Relaxed crystal structures

K5AgO2Se (P4/mmm), relaxed in r2SCAN+rVV10:
{"group": "P4/mmm", "cell": {"a": 5.222, "c": 9.167}, "sites": [["K", "1a", 0, 0, 0], ["K", "4i", 0, 0.5, 0.2457], ["Ag", "1b", 0, 0, 0.5], ["O", "2g", 0, 0, 0.2815], ["Se", "1c", 0.5, 0.5, 0]]}

KAuO (I4/mmm), relaxed in r2SCAN+rVV10:
{"group": "I4/mmm", "cell": {"a": 9.638, "c": 5.438}, "sites": [["K", "8i", 0.3109, 0, 0], ["Au", "8h", 0.3458, 0.3458, 0], ["O", "8j", 0.2027, 0.5, 0]]}

KAuO (I4/mmm), relaxed in r2SCAN:
{"group": "I4/mmm", "cell": {"a": 9.724, "c": 5.499}, "sites": [["K", "8i", 0.3121, 0, 0], ["Au", "8h", 0.3468, 0.3468, 0], ["O", "8j", 0.2047, 0.5, 0]]}

K5CuO2S (P4/mmm), relaxed in r2SCAN+rVV10:
{"group": "P4/mmm", "cell": {"a": 5.177, "c": 8.696}, "sites": [["K", "1a", 0, 0, 0], ["K", "4i", 0, 0.5, 0.2497], ["Cu", "1b", 0, 0, 0.5], ["O", "2g", 0, 0, 0.2954], ["S", "1c", 0.5, 0.5, 0]]}

KLiO (I4/mmm), relaxed in r2SCAN+rVV10:
{"group": "I4/mmm", "cell": {"a": 9.377, "c": 5.302}, "sites": [["K", "8i", 0.3262, 0, 0], ["Li", "8h", 0.3583, 0.3583, 0], ["O", "8j", 0.2329, 0.5, 0]]}

K6OTe2 (P-3m1), relaxed in r2SCAN+rVV10:
{"group": "P-3m1", "cell": {"a": 7.495, "c": 5.884}, "sites": [["K", "6i", 0.1707, 0.8293, 0.2237], ["O", "1a", 0, 0, 0], ["Te", "2d", "1/3", "2/3", 0.7318]]}

K6OTe2 (Fm-3m), relaxed in r2SCAN+rVV10:
{"group": "Fm-3m", "cell": {"a": 10.563}, "sites": [["K", "24e", 0.235, 0, 0], ["O", "4a", 0, 0, 0], ["Te", "8c", 0.25, 0.25, 0.25]]}
